Relaxed point defects in TiFeGe2 (Pbam)

Each is one defect in a periodic cell, named by the atoms that it adds and removes. Nearby atoms may have rearranged, and its site needn't be the most stable one. Unless it was free, the lattice is the bulk crystal's, which may come from another functional.

Sb in place of one Ti atom (Fe24Ge48SbTi23), relaxed in r2SCAN:
96
Lattice="8.9863 0 7.8423 0 -9.8085 -7.8423 17.9727 -19.6171 -15.6846" pbc="T T T"
Fe 17.212 -27.014 -21.591
Ge 17.612 -25.707 -19.602
Ti 23.968 -28.986 -17.626
Fe 21.732 -26.933 -17.619
Ti 19.495 -24.958 -17.582
Ti 16.448 -24.077 -17.573
Fe 14.227 -22.095 -17.618
Ge 25.616 -28.508 -15.684
Ti 23.977 -26.317 -15.684
Ge 21.226 -25.475 -15.684
Ge 18.323 -23.346 -15.684
Ti 16.463 -21.395 -15.684
Ge 13.837 -20.78 -15.684
Fe 22.467 -24.52 -13.772
Fe 17.96 -19.631 -13.765
Fe 18.71 -22.056 -13.721
Ti 14.982 -19.178 -13.742
Ge 10.526 -17.812 -13.093
Ge 20.928 -22.718 -13.024
Ge 16.429 -21.434 -13.022
Ge 15.013 -16.506 -13.026
Ge 23.698 -23.627 -11.768
Ge 22.788 -20.813 -11.766
Ge 19.206 -20.514 -11.763
Ge 16.759 -18.733 -11.764
Ge 13.158 -18.414 -11.761
Ge 8.626 -15.899 -11.765
Ge 12.255 -15.585 -11.768
Ge 20.931 -22.713 -10.497
Ge 25.415 -21.434 -10.503
Ge 15.025 -16.512 -10.502
Ge 19.513 -17.812 -10.432
Fe 17.968 -19.625 -9.765
Ti 15.03 -19.187 -9.77
Fe 17.219 -17.198 -9.772
Fe 12.741 -17.126 -9.771
Fe 13.5 -14.702 -9.791
Fe 5.235 -12.292 -9.779
Fe 9.734 -12.224 -9.773
Ti 20.94 -20.061 -9.729
Ti 10.518 -15.131 -9.742
Ti 7.456 -14.253 -9.743
Ge 16.743 -18.675 -7.841
Ge 22.117 -18.439 -7.841
Ti 19.492 -17.821 -7.841
Ti 15.024 -16.478 -7.841
Ge 17.633 -15.885 -7.842
Ge 12.346 -15.531 -7.841
Ge 14.709 -13.756 -7.841
Ge 9.343 -13.528 -7.841
Ti 11.957 -12.871 -7.841
Ti 7.47 -11.596 -7.841
Ge 4.839 -11.004 -7.841
Ge 10.212 -10.743 -7.841
Ti 16.448 -14.268 -5.952
Ti 11.954 -10.252 -5.954
Fe 17.218 -17.198 -5.911
Fe 21.732 -17.124 -5.906
Ti 19.495 -15.15 -5.943
Fe 13.5 -14.702 -5.892
Fe 14.227 -12.287 -5.907
Fe 9.734 -12.224 -5.91
Fe 8.981 -9.816 -5.918
Ti 6.044 -9.379 -5.913
Ge 11.945 -12.904 -5.186
Ge 7.449 -11.619 -5.185
Ge 6.039 -6.703 -5.181
Ge 1.532 -7.995 -5.057
Ge 14.712 -13.819 -3.915
Ge 18.319 -13.53 -3.906
Ge 13.802 -11.005 -3.917
Ge 10.22 -10.704 -3.92
Ge 7.772 -8.925 -3.919
Ge 4.172 -8.606 -3.921
Ge 3.268 -5.776 -3.915
Ge 10.518 -7.995 -2.783
Ge 11.942 -12.909 -2.658
Ge 16.435 -11.619 -2.655
Ge 6.027 -6.697 -2.657
Ti 11.964 -10.265 -1.892
Fe 8.974 -9.822 -1.918
Fe 8.225 -7.397 -1.934
Fe 4.494 -4.903 -1.911
Ge 13.324 -8.636 0.001
Sb 10.595 -8.034 0.001
Ge 8.547 -6.014 0.001
Ge 5.731 -3.955 0.001
Ti 2.995 -3.153 0.001
Ge 1.219 -1.09 0.001
Fe 12.742 -7.318 1.931
Ti 10.518 -5.323 1.901
Ti 7.456 -4.445 1.903
Fe 5.235 -2.484 1.939
Ti 2.977 -0.456 1.893
Ge 9.333 -3.721 3.908
Fe 9.723 -2.44 5.881

Sb in place of one Fe atom (Fe23Ge48SbTi24, net moment 2.6 μB), relaxed in r2SCAN:
96
Lattice="8.9863 0 7.8423 0 -9.8085 -7.8423 17.9727 -19.6171 -15.6846" pbc="T T T"
Fe 17.207 -27.002 -21.581
Ge 17.64 -25.677 -19.607
Ti 23.947 -28.994 -17.646
Fe 21.715 -26.942 -17.626
Ti 19.5 -24.966 -17.588
Ti 16.449 -24.063 -17.573
Fe 14.223 -22.104 -17.625
Ge 25.599 -28.385 -15.794
Ti 23.959 -26.277 -15.686
Ge 21.226 -25.478 -15.69
Ge 18.33 -23.345 -15.683
Ti 16.454 -21.393 -15.669
Ge 13.833 -20.79 -15.69
Fe 22.469 -24.52 -13.775
Ti 14.96 -19.176 -13.778
Fe 8.248 -17.212 -13.756
Fe 18.744 -22.04 -13.74
Sb 17.975 -19.616 -13.726
Ge 20.941 -22.746 -13.031
Ge 16.315 -21.633 -12.957
Ge 10.531 -17.82 -13.024
Ge 15.009 -16.485 -13.031
Ge 23.697 -23.631 -11.761
Ge 22.809 -20.814 -11.768
Ge 13.142 -18.417 -11.768
Ge 8.675 -15.923 -11.781
Ge 12.253 -15.6 -11.761
Ge 19.418 -20.692 -11.64
Ge 16.532 -18.537 -11.64
Ge 20.938 -22.74 -10.481
Ge 25.421 -21.414 -10.489
Ge 19.511 -17.852 -10.499
Ge 15.012 -16.491 -10.481
Fe 17.975 -19.616 -9.806
Fe 17.245 -17.168 -9.771
Fe 12.741 -17.128 -9.782
Fe 5.249 -12.289 -9.784
Fe 9.719 -12.254 -9.771
Ti 20.979 -20.055 -9.678
Ti 10.515 -15.168 -9.73
Fe 13.482 -14.711 -9.747
Ti 7.465 -14.265 -9.746
Ge 16.762 -18.672 -7.855
Ge 10.202 -10.75 -7.855
Ge 22.121 -18.433 -7.838
Ti 19.493 -17.823 -7.838
Ti 15.001 -16.507 -7.832
Ge 17.635 -15.885 -7.839
Ge 12.247 -15.662 -7.838
Ge 14.717 -13.761 -7.838
Ge 9.329 -13.538 -7.839
Ti 11.963 -12.916 -7.832
Ti 7.471 -11.599 -7.838
Ge 4.843 -10.99 -7.838
Ti 19.502 -15.183 -5.95
Ti 16.462 -14.31 -5.966
Ti 11.938 -10.247 -5.959
Ti 6.04 -9.367 -5.959
Fe 21.722 -17.126 -5.905
Fe 13.482 -14.711 -5.924
Fe 14.156 -12.303 -5.921
Fe 9.73 -12.211 -5.913
Ti 3.018 -10.246 -5.935
Fe 8.989 -9.807 -5.921
Ge 11.922 -12.906 -5.181
Ge 7.447 -11.603 -5.182
Ge 6.056 -6.709 -5.181
Ge 1.663 -7.79 -5.115
Ge 14.7 -13.853 -3.932
Ge 18.31 -13.554 -3.923
Ge 13.764 -11.012 -3.929
Ge 10.203 -10.687 -3.919
Ge 7.775 -8.927 -3.919
Ge 4.213 -8.603 -3.929
Ge 3.278 -5.761 -3.932
Ge 11.942 -12.911 -2.661
Ge 16.44 -11.57 -2.657
Ge 6.037 -6.703 -2.661
Ge 10.53 -8.009 -2.647
Ti 12.003 -10.237 -1.961
Fe 8.255 -7.358 -1.962
Fe 8.989 -9.807 -1.891
Fe 4.496 -4.903 -1.918
Ti 14.971 -9.368 -1.836
Ge 1.365 -1.038 -0.109
Ge 13.131 -8.632 -0.005
Ti 10.51 -8.03 0.016
Ge 8.634 -6.078 0.002
Ge 5.739 -3.944 -0.006
Ti 3.005 -3.146 -0.001
Fe 12.808 -7.311 1.922
Ti 10.502 -5.305 1.876
Ti 7.463 -4.431 1.892
Fe 5.242 -2.489 1.938
Ge 9.304 -3.691 3.903
Fe 9.723 -2.448 5.881

Sb in place of one Ge atom (Fe24Ge47SbTi24), relaxed in r2SCAN:
96
Lattice="8.9863 0 7.8423 0 -9.8085 -7.8423 17.9727 -19.6171 -15.6846" pbc="T T T"
Fe 17.229 -27.008 -21.592
Ge 17.646 -25.747 -19.605
Ti 23.99 -28.981 -17.583
Fe 21.722 -26.936 -17.624
Ti 19.5 -24.97 -17.574
Ti 16.451 -24.078 -17.574
Fe 14.224 -22.107 -17.622
Ge 25.709 -28.468 -15.67
Ti 23.983 -26.305 -15.685
Ge 21.233 -25.467 -15.683
Ge 18.319 -23.354 -15.664
Ti 16.462 -21.407 -15.681
Ge 13.843 -20.791 -15.694
Ti 11.996 -20.051 -13.863
Fe 22.468 -24.519 -13.764
Fe 17.974 -19.619 -13.761
Ti 15.004 -19.172 -13.781
Fe 18.722 -22.029 -13.742
Fe 8.242 -17.195 -13.747
Ge 20.93 -22.713 -13.025
Ge 16.436 -21.422 -13.026
Ge 10.533 -17.782 -13.04
Ge 15.025 -16.511 -13.028
Ge 23.701 -23.636 -11.762
Ge 22.794 -20.814 -11.762
Ge 19.209 -20.499 -11.762
Ge 16.751 -18.736 -11.763
Ge 13.181 -18.405 -11.763
Ge 8.656 -15.893 -11.763
Ge 12.255 -15.588 -11.763
Ge 20.93 -22.713 -10.5
Ge 25.414 -21.423 -10.493
Ge 19.514 -17.815 -10.497
Ge 15.025 -16.511 -10.497
Fe 17.974 -19.618 -9.764
Fe 17.229 -17.2 -9.776
Fe 12.743 -17.13 -9.773
Fe 13.482 -14.711 -9.761
Fe 5.242 -12.292 -9.774
Ti 20.944 -20.058 -9.728
Ti 15.004 -19.172 -9.744
Ti 10.516 -15.145 -9.736
Ti 7.461 -14.27 -9.738
Ge 16.722 -18.66 -7.856
Ge 22.129 -18.434 -7.852
Ge 9.333 -13.546 -7.861
Ti 19.494 -17.83 -7.849
Ti 14.997 -16.497 -7.84
Ge 17.626 -15.89 -7.841
Ge 12.247 -15.658 -7.842
Ge 14.717 -13.763 -7.842
Ti 11.962 -12.918 -7.848
Ti 7.476 -11.598 -7.844
Ge 4.856 -10.982 -7.831
Ge 10.215 -10.761 -7.845
Fe 8.954 -9.78 -5.962
Fe 21.729 -17.13 -5.91
Ti 19.503 -15.145 -5.947
Fe 13.486 -14.716 -5.926
Ti 16.447 -14.269 -5.945
Fe 9.723 -12.27 -5.927
Fe 14.228 -12.292 -5.908
Ti 6.018 -9.364 -5.942
Ge 11.953 -12.927 -5.195
Ge 7.441 -11.614 -5.19
Ge 1.541 -8.006 -5.185
Ge 6.032 -6.704 -5.184
Ge 14.709 -13.828 -3.92
Ge 18.308 -13.513 -3.92
Ge 13.834 -10.997 -3.92
Sb 10.254 -10.685 -3.92
Ge 7.722 -8.882 -3.92
Ge 4.159 -8.618 -3.92
Ge 3.268 -5.788 -3.92
Ge 16.436 -11.613 -2.657
Ge 6.032 -6.704 -2.656
Ge 11.953 -12.928 -2.645
Ge 10.533 -7.973 -2.643
Fe 18.722 -12.221 -1.94
Fe 8.954 -9.78 -1.878
Fe 8.242 -7.387 -1.935
Fe 4.5 -4.907 -1.914
Fe 0.737 -2.461 -1.913
Ti 11.996 -10.242 -1.82
Ge 13.143 -8.625 0.012
Ti 10.508 -8.021 0.008
Ge 8.64 -6.082 0.001
Ge 5.731 -3.955 0.002
Ti 2.975 -3.11 0.007
Ge 1.229 -0.953 0.004
Fe 12.735 -7.319 1.941
Ti 10.513 -5.352 1.891
Ti 7.465 -4.461 1.891
Fe 5.238 -2.49 1.939
Ti 2.971 -0.441 1.888
Ge 9.298 -3.754 3.922

Ga in place of one Ti atom (Fe24GaGe48Ti23), relaxed in r2SCAN:
96
Lattice="8.9863 0 7.8423 0 -9.8085 -7.8423 17.9727 -19.6171 -15.6846" pbc="T T T"
Fe 17.22 -27.016 -21.596
Ge 17.633 -25.714 -19.608
Ti 23.978 -28.983 -17.611
Fe 21.724 -26.935 -17.625
Ti 19.496 -24.961 -17.579
Ti 16.45 -24.074 -17.574
Fe 14.225 -22.098 -17.619
Ge 25.655 -28.498 -15.684
Ti 23.995 -26.316 -15.684
Ge 21.23 -25.472 -15.684
Ge 18.326 -23.341 -15.684
Ti 16.46 -21.397 -15.684
Ge 13.831 -20.783 -15.684
Fe 22.466 -24.517 -13.77
Fe 17.966 -19.617 -13.773
Ti 14.991 -19.175 -13.756
Fe 18.711 -22.041 -13.731
Fe 8.244 -17.198 -13.745
Ge 10.529 -17.812 -13.054
Ge 20.925 -22.712 -13.027
Ge 16.429 -21.428 -13.022
Ge 15.014 -16.509 -13.028
Ge 23.701 -23.631 -11.769
Ge 22.79 -20.813 -11.768
Ge 19.21 -20.502 -11.766
Ge 16.754 -18.735 -11.767
Ge 13.151 -18.42 -11.763
Ge 8.646 -15.905 -11.759
Ge 12.249 -15.585 -11.766
Ge 20.927 -22.715 -10.497
Ge 25.416 -21.428 -10.503
Ge 19.515 -17.812 -10.471
Ge 15.031 -16.509 -10.501
Fe 17.972 -19.619 -9.77
Ti 15.017 -19.174 -9.753
Fe 17.23 -17.198 -9.78
Fe 12.746 -17.127 -9.778
Fe 13.494 -14.707 -9.782
Fe 5.233 -12.289 -9.775
Fe 9.731 -12.232 -9.772
Ti 20.937 -20.057 -9.728
Ti 10.525 -15.16 -9.714
Ti 7.464 -14.268 -9.733
Ge 16.742 -18.673 -7.841
Ge 22.118 -18.434 -7.841
Ti 19.489 -17.824 -7.841
Ti 15.004 -16.492 -7.841
Ge 17.627 -15.886 -7.841
Ge 12.319 -15.602 -7.841
Ge 14.708 -13.762 -7.841
Ge 9.342 -13.544 -7.841
Ti 11.961 -12.894 -7.841
Ti 7.471 -11.602 -7.841
Ge 4.84 -10.986 -7.841
Ge 10.212 -10.749 -7.841
Ti 16.45 -14.266 -5.951
Ti 2.966 -10.244 -5.975
Ti 11.951 -10.249 -5.955
Fe 21.724 -17.127 -5.9
Ti 19.496 -15.153 -5.946
Fe 13.495 -14.707 -5.901
Fe 14.225 -12.289 -5.906
Fe 9.731 -12.232 -5.911
Fe 8.986 -9.81 -5.913
Ti 6.031 -9.366 -5.93
Ge 11.941 -12.906 -5.186
Ge 7.448 -11.616 -5.189
Ge 1.538 -7.998 -5.163
Ge 6.045 -6.7 -5.182
Ge 14.715 -13.822 -3.914
Ge 18.312 -13.524 -3.91
Ge 13.803 -11.005 -3.915
Ge 10.223 -10.694 -3.917
Ge 7.768 -8.926 -3.916
Ge 4.165 -8.612 -3.92
Ge 3.263 -5.776 -3.917
Ge 11.939 -12.903 -2.656
Ge 16.434 -11.616 -2.652
Ge 10.524 -7.998 -2.678
Ge 6.027 -6.7 -2.654
Ti 11.953 -10.244 -1.866
Fe 8.979 -9.809 -1.91
Fe 8.233 -7.399 -1.93
Fe 4.494 -4.9 -1.913
Ge 13.219 -8.623 0.001
Ga 10.585 -8.031 0
Ge 8.613 -6.069 0.001
Ge 5.732 -3.957 0.001
Ti 2.988 -3.132 0.001
Ge 1.209 -1.014 0.001
Fe 12.747 -7.318 1.938
Ti 10.526 -5.351 1.874
Ti 7.464 -4.459 1.893
Fe 5.233 -2.481 1.935
Ge 9.326 -3.716 3.912
Fe 9.724 -2.425 5.891

Ga in place of one Fe atom (Fe23GaGe48Ti24, net moment 3.1 μB), relaxed in r2SCAN:
96
Lattice="8.9863 0 7.8423 0 -9.8085 -7.8423 17.9727 -19.6171 -15.6846" pbc="T T T"
Fe 17.222 -27.053 -21.574
Ge 17.645 -25.703 -19.613
Ti 23.968 -28.982 -17.61
Fe 21.715 -26.942 -17.622
Ti 19.496 -24.967 -17.583
Ti 16.453 -24.065 -17.573
Fe 14.219 -22.102 -17.624
Ge 25.67 -28.422 -15.742
Ti 23.973 -26.295 -15.687
Ge 21.228 -25.473 -15.687
Ge 18.331 -23.334 -15.665
Ti 16.455 -21.392 -15.681
Ge 13.831 -20.791 -15.686
Fe 22.468 -24.519 -13.77
Ga 17.973 -19.616 -13.787
Ti 15.016 -19.182 -13.785
Fe 8.245 -17.209 -13.751
Fe 18.727 -21.986 -13.732
Ge 20.925 -22.729 -13.032
Ge 16.384 -21.513 -12.998
Ge 10.535 -17.817 -13.026
Ge 15.025 -16.501 -13.033
Ge 23.697 -23.634 -11.763
Ge 22.789 -20.815 -11.769
Ge 13.163 -18.416 -11.769
Ge 8.673 -15.911 -11.776
Ge 12.254 -15.597 -11.763
Ge 19.307 -20.609 -11.686
Ge 16.644 -18.623 -11.685
Ge 20.928 -22.728 -10.493
Ge 25.416 -21.414 -10.494
Ge 19.511 -17.838 -10.505
Ge 15.023 -16.503 -10.493
Fe 17.975 -19.616 -9.793
Fe 17.239 -17.174 -9.767
Fe 12.745 -17.13 -9.781
Fe 13.482 -14.711 -9.755
Fe 5.248 -12.289 -9.78
Fe 9.725 -12.249 -9.767
Ti 20.965 -20.061 -9.707
Ti 10.512 -15.167 -9.731
Ti 7.469 -14.264 -9.741
Ge 16.754 -18.673 -7.851
Ge 10.211 -10.75 -7.851
Ge 22.125 -18.437 -7.836
Ti 19.492 -17.824 -7.84
Ti 15.001 -16.503 -7.836
Ge 17.631 -15.878 -7.834
Ge 12.247 -15.662 -7.841
Ge 14.718 -13.761 -7.841
Ge 9.334 -13.545 -7.833
Ti 11.963 -12.92 -7.837
Ti 7.473 -11.6 -7.841
Ge 4.839 -10.986 -7.836
Ti 16.46 -14.276 -5.954
Ti 11.948 -10.251 -5.954
Ti 6.03 -9.363 -5.954
Fe 21.728 -17.128 -5.905
Ti 19.498 -15.172 -5.948
Fe 13.483 -14.711 -5.923
Fe 14.197 -12.298 -5.911
Fe 9.734 -12.214 -5.909
Fe 8.99 -9.807 -5.921
Ge 11.931 -12.911 -5.185
Ge 7.444 -11.605 -5.184
Ge 1.593 -7.911 -5.157
Ge 6.047 -6.703 -5.184
Ge 14.708 -13.835 -3.925
Ge 18.305 -13.527 -3.929
Ge 13.766 -11.013 -3.923
Ge 10.207 -10.689 -3.917
Ge 7.772 -8.926 -3.917
Ge 4.212 -8.602 -3.923
Ge 3.27 -5.78 -3.925
Ge 11.941 -12.914 -2.658
Ge 16.439 -11.585 -2.662
Ge 10.535 -8.009 -2.653
Ge 6.038 -6.7 -2.658
Ti 11.982 -10.248 -1.924
Fe 8.989 -9.807 -1.903
Ti 14.985 -9.362 -1.864
Fe 8.254 -7.364 -1.95
Fe 4.495 -4.903 -1.917
Fe 0.738 -2.441 -1.949
Ge 1.294 -0.999 -0.056
Ge 13.133 -8.631 -0.001
Ti 10.51 -8.029 0.003
Ge 8.633 -6.089 0.02
Ge 5.736 -3.95 -0.003
Ti 2.991 -3.127 -0.002
Fe 12.768 -7.315 1.932
Ti 10.505 -5.339 1.89
Ti 7.466 -4.442 1.895
Fe 5.236 -2.487 1.938
Ti 2.961 -0.431 1.9
Ge 9.304 -3.703 3.908

Ga in place of one Ge atom (Fe24GaGe47Ti24), relaxed in r2SCAN:
96
Lattice="8.9863 0 7.8423 0 -9.8085 -7.8423 17.9727 -19.6171 -15.6846" pbc="T T T"
Ge 17.65 -25.655 -19.606
Ti 23.998 -28.991 -17.576
Fe 21.716 -26.94 -17.622
Fe 14.232 -22.105 -17.621
Ti 19.493 -24.973 -17.543
Ti 16.443 -24.086 -17.536
Ge 25.727 -28.477 -15.68
Ti 23.985 -26.312 -15.687
Ge 21.241 -25.467 -15.677
Ge 18.319 -23.349 -15.668
Ti 16.456 -21.408 -15.674
Ge 13.827 -20.794 -15.684
Fe 22.474 -24.518 -13.759
Fe 17.967 -19.614 -13.76
Ti 15.003 -19.171 -13.792
Fe 26.22 -26.996 -13.743
Fe 18.717 -22.031 -13.74
Fe 8.239 -17.205 -13.745
Ge 20.931 -22.716 -13.025
Ge 16.423 -21.421 -13.025
Ge 10.53 -17.815 -13.026
Ge 15.025 -16.515 -13.029
Ge 23.733 -23.646 -11.763
Ge 22.823 -20.811 -11.763
Ge 19.201 -20.496 -11.763
Ge 16.742 -18.72 -11.763
Ge 13.153 -18.423 -11.763
Ge 8.646 -15.908 -11.763
Ge 12.255 -15.596 -11.763
Ge 20.931 -22.716 -10.502
Ge 25.441 -21.446 -10.488
Ge 19.508 -17.811 -10.5
Ge 15.025 -16.515 -10.498
Fe 17.967 -19.614 -9.767
Fe 17.233 -17.187 -9.784
Fe 12.741 -17.131 -9.779
Fe 13.487 -14.71 -9.768
Fe 5.222 -12.298 -9.782
Ti 20.948 -20.059 -9.742
Ti 15.003 -19.171 -9.735
Ti 10.516 -15.159 -9.74
Ti 7.456 -14.27 -9.741
Ge 9.333 -13.54 -7.859
Ti 11.959 -12.921 -7.852
Ti 7.469 -11.599 -7.853
Ge 10.225 -10.744 -7.856
Ge 16.74 -18.668 -7.847
Ge 22.121 -18.442 -7.843
Ti 19.495 -17.822 -7.841
Ti 14.998 -16.504 -7.84
Ge 17.624 -15.892 -7.83
Ge 12.255 -15.659 -7.849
Ge 14.702 -13.766 -7.832
Ge 4.84 -10.985 -7.843
Ti 6.025 -9.374 -5.951
Fe 21.727 -17.131 -5.906
Ti 19.502 -15.159 -5.945
Fe 13.471 -14.718 -5.917
Ti 16.442 -14.27 -5.944
Fe 14.208 -12.298 -5.903
Fe 9.737 -12.203 -5.948
Ti 11.954 -10.253 -5.95
Fe 8.989 -9.805 -5.928
Ge 11.91 -12.925 -5.194
Ge 7.468 -11.638 -5.197
Ge 1.536 -8.003 -5.185
Ge 6.029 -6.715 -5.185
Ge 14.698 -13.834 -3.921
Ge 18.309 -13.527 -3.921
Ge 13.79 -11.011 -3.921
Ge 10.206 -10.733 -3.921
Ge 7.764 -8.945 -3.921
Ge 4.153 -8.621 -3.921
Ge 3.226 -5.782 -3.921
Ge 16.423 -11.612 -2.66
Ge 10.53 -8.007 -2.658
Ge 6.029 -6.715 -2.658
Ge 11.91 -12.925 -2.648
Fe 18.717 -12.222 -1.945
Ti 11.954 -10.253 -1.893
Fe 8.989 -9.805 -1.914
Fe 8.239 -7.397 -1.94
Fe 4.484 -4.909 -1.926
Fe 0.751 -2.394 -1.895
Ge 13.134 -8.634 0.001
Ti 10.508 -8.014 -0.001
Ge 8.638 -6.084 -0.012
Ge 5.716 -3.957 -0.01
Ti 2.973 -3.112 0.009
Ge 1.239 -0.936 0.014
Fe 12.73 -7.323 1.937
Ti 10.507 -5.356 1.858
Ti 7.456 -4.469 1.851
Fe 5.246 -2.488 1.936
Ti 2.975 -0.442 1.899
Ga 9.33 -3.648 3.921

As in place of one Ti atom (AsFe24Ge48Ti23), relaxed in r2SCAN:
96
Lattice="8.9863 0 7.8423 0 -9.8085 -7.8423 17.9727 -19.6171 -15.6846" pbc="T T T"
Fe 17.182 -26.998 -21.577
Ge 17.592 -25.695 -19.595
Ti 23.977 -28.983 -17.606
Fe 21.718 -26.934 -17.626
Ti 19.489 -24.958 -17.587
Ti 16.437 -24.074 -17.565
Fe 14.222 -22.091 -17.619
Ge 25.683 -28.47 -15.685
Ti 24.01 -26.305 -15.685
Ge 21.224 -25.474 -15.685
Ge 18.311 -23.35 -15.685
Ti 16.445 -21.39 -15.685
Ge 13.827 -20.774 -15.685
Fe 22.458 -24.518 -13.77
Ti 11.948 -20.049 -13.802
Fe 17.95 -19.617 -13.765
Ti 14.99 -19.174 -13.764
Fe 18.705 -22.051 -13.724
Ge 20.925 -22.71 -13.026
Ge 16.428 -21.43 -13.024
Ge 10.516 -17.807 -13.049
Ge 14.994 -16.508 -13.024
Ge 23.695 -23.636 -11.768
Ge 22.805 -20.802 -11.767
Ge 19.209 -20.489 -11.77
Ge 16.75 -18.73 -11.769
Ge 13.12 -18.416 -11.752
Ge 8.605 -15.886 -11.774
Ge 12.247 -15.582 -11.764
Ge 20.931 -22.698 -10.498
Ge 25.414 -21.43 -10.503
Ge 19.502 -17.807 -10.478
Ge 15.008 -16.516 -10.498
Fe 17.967 -19.621 -9.77
Ti 15.034 -19.2 -9.782
Fe 17.212 -17.199 -9.771
Ti 10.502 -15.107 -9.754
Fe 13.477 -14.708 -9.776
Fe 5.236 -12.297 -9.785
Fe 9.732 -12.223 -9.771
Ti 20.934 -20.049 -9.725
Fe 12.719 -17.13 -9.749
Ti 7.453 -14.278 -9.717
Ge 16.739 -18.677 -7.842
Ge 22.124 -18.424 -7.842
Ti 19.493 -17.818 -7.842
Ti 15.026 -16.452 -7.842
Ge 17.634 -15.886 -7.842
Ge 12.26 -15.578 -7.842
Ge 14.689 -13.751 -7.842
Ge 9.318 -13.544 -7.842
Ti 11.947 -12.877 -7.842
Ti 7.463 -11.598 -7.842
Ge 4.841 -11.014 -7.842
Ge 10.205 -10.741 -7.842
Ti 16.437 -14.266 -5.962
Ti 2.962 -10.246 -5.977
Fe 17.212 -17.199 -5.913
Fe 21.718 -17.125 -5.901
Ti 19.489 -15.149 -5.94
Fe 13.477 -14.708 -5.909
Fe 14.222 -12.283 -5.908
Fe 9.732 -12.223 -5.914
Fe 8.98 -9.813 -5.915
Ti 6.047 -9.391 -5.902
Ge 11.944 -12.89 -5.186
Ge 7.452 -11.632 -5.187
Ge 6.022 -6.707 -5.186
Ge 1.496 -7.96 -5.144
Ge 14.709 -13.827 -3.916
Ge 18.321 -13.524 -3.909
Ge 13.818 -10.993 -3.918
Ge 10.222 -10.681 -3.915
Ge 7.764 -8.921 -3.916
Ge 4.133 -8.607 -3.932
Ge 3.261 -5.773 -3.92
Ge 11.939 -12.902 -2.658
Ge 16.438 -11.632 -2.656
Ge 10.483 -7.96 -2.698
Ge 6.007 -6.7 -2.661
Fe 8.196 -7.381 -1.95
Ti 11.948 -10.246 -1.865
Fe 8.964 -9.809 -1.92
Fe 4.485 -4.901 -1.915
Ge 13.392 -8.633 0
As 10.884 -8.389 0
Ge 8.697 -6.124 0
Ge 5.722 -3.961 0
Ti 2.984 -3.14 0
Ge 1.184 -1.099 0
Fe 12.719 -7.322 1.907
Ti 10.502 -5.298 1.912
Ti 7.453 -4.469 1.874
Fe 5.236 -2.489 1.942
Ge 9.335 -3.715 3.909
Fe 9.719 -2.434 5.881

As in place of one Fe atom (AsFe23Ge48Ti24, net moment 2.5 μB), relaxed in r2SCAN:
96
Lattice="8.9863 0 7.8423 0 -9.8085 -7.8423 17.9727 -19.6171 -15.6846" pbc="T T T"
Fe 17.232 -27.115 -21.577
Ge 17.607 -25.704 -19.624
Ti 23.945 -28.985 -17.645
Fe 21.725 -26.93 -17.619
Ti 19.496 -24.966 -17.581
Ti 16.445 -24.072 -17.577
Fe 14.212 -22.109 -17.627
Ge 25.611 -28.481 -15.727
Ti 23.971 -26.303 -15.688
Ge 21.23 -25.473 -15.687
Ge 18.329 -23.34 -15.663
Ti 16.437 -21.406 -15.692
Ge 13.816 -20.797 -15.695
Fe 22.465 -24.522 -13.768
As 18.303 -19.498 -13.781
Ti 14.925 -19.183 -13.779
Fe 8.249 -17.204 -13.75
Fe 18.696 -21.932 -13.748
Ge 20.908 -22.732 -13.039
Ge 16.355 -21.446 -13.036
Ge 10.526 -17.825 -13.015
Ge 15.023 -16.508 -13.044
Ge 23.686 -23.635 -11.761
Ge 22.802 -20.813 -11.767
Ge 13.149 -18.416 -11.761
Ge 8.69 -15.924 -11.76
Ge 12.246 -15.605 -11.761
Ge 19.37 -20.662 -11.655
Ge 16.599 -18.664 -11.703
Ge 20.923 -22.737 -10.491
Ge 25.409 -21.423 -10.503
Ge 19.515 -17.844 -10.465
Ge 15.016 -16.52 -10.497
Fe 17.967 -19.617 -9.821
Fe 17.234 -17.184 -9.779
Fe 12.736 -17.132 -9.778
Fe 13.479 -14.722 -9.757
Fe 5.248 -12.285 -9.782
Fe 9.711 -12.264 -9.768
Ti 20.966 -20.06 -9.688
Ti 10.508 -15.172 -9.727
Ti 7.466 -14.263 -9.74
Ge 16.765 -18.679 -7.853
Ge 10.189 -10.749 -7.86
Ge 22.115 -18.437 -7.843
Ti 19.489 -17.818 -7.823
Ti 15.001 -16.506 -7.836
Ge 17.625 -15.881 -7.841
Ge 12.249 -15.663 -7.836
Ge 14.711 -13.762 -7.843
Ge 9.323 -13.553 -7.834
Ti 11.95 -12.92 -7.836
Ti 7.468 -11.608 -7.842
Ge 4.847 -10.988 -7.836
Ti 16.461 -14.267 -5.957
Ti 11.925 -10.249 -5.964
Ti 6.037 -9.36 -5.955
Fe 21.712 -17.131 -5.904
Ti 19.495 -15.187 -5.949
Fe 13.487 -14.701 -5.923
Fe 14.172 -12.298 -5.916
Fe 9.729 -12.213 -5.912
Ti 3.015 -10.235 -5.932
Fe 8.983 -9.811 -5.916
Ge 11.927 -12.9 -5.184
Ge 7.44 -11.609 -5.184
Ge 6.061 -6.692 -5.18
Ge 1.683 -7.777 -5.065
Ge 14.727 -13.8 -3.933
Ge 18.265 -13.519 -3.946
Ge 13.771 -11.006 -3.925
Ge 10.199 -10.693 -3.916
Ge 7.771 -8.924 -3.916
Ge 4.211 -8.597 -3.923
Ge 3.296 -5.734 -3.926
Ge 11.938 -12.908 -2.656
Ge 16.435 -11.58 -2.672
Ge 6.041 -6.695 -2.658
Ge 10.522 -8.019 -2.639
Fe 0.724 -2.467 -1.968
Ti 11.992 -10.245 -1.945
Fe 8.973 -9.82 -1.885
Fe 8.241 -7.389 -1.925
Fe 4.5 -4.896 -1.918
Ti 14.973 -9.361 -1.834
Ge 1.33 -1.038 -0.116
Ge 13.128 -8.632 0.002
Ti 10.504 -8.037 0.022
Ge 8.631 -6.099 0.031
Ge 5.733 -3.953 -0.003
Ti 2.999 -3.133 0.004
Fe 12.809 -7.307 1.928
Ti 10.507 -5.311 1.881
Ti 7.46 -4.44 1.895
Fe 5.23 -2.495 1.938
Ge 9.311 -3.723 3.898
